Relaxed crystal structures

RuInGa2 (P42/mnm), relaxed in r2SCAN+rVV10:
{"group": "P4_2/mnm", "cell": {"a": 6.829, "c": 6.41}, "sites": [["Ru", "4f", 0.346, 0.346, 0], ["In", "4c", 0, 0.5, 0], ["Ga", "8j", 0.1496, 0.1496, 0.2609]]}

InBAs2 (I-42d), relaxed in r2SCAN+rVV10:
{"group": "I-42d", "cell": {"a": 5.542, "c": 10.23}, "sites": [["In", "4a", 0, 0, 0], ["B", "4b", 0, 0, 0.5], ["As", "8d", 0.3267, 0.25, 0.125]]}

InGaAs2 (Pmn21), relaxed in r2SCAN+rVV10:
{"group": "Pmn2_1", "cell": {"a": 4.135, "b": 8.306, "c": 5.862}, "sites": [["In", "2a", 0, 0.1342, 0], ["Ga", "2a", 0, 0.6166, -0.0027], ["As", "2a", 0, 0.863, 0.7703], ["As", "2a", 0, 0.3884, 0.7313]]}
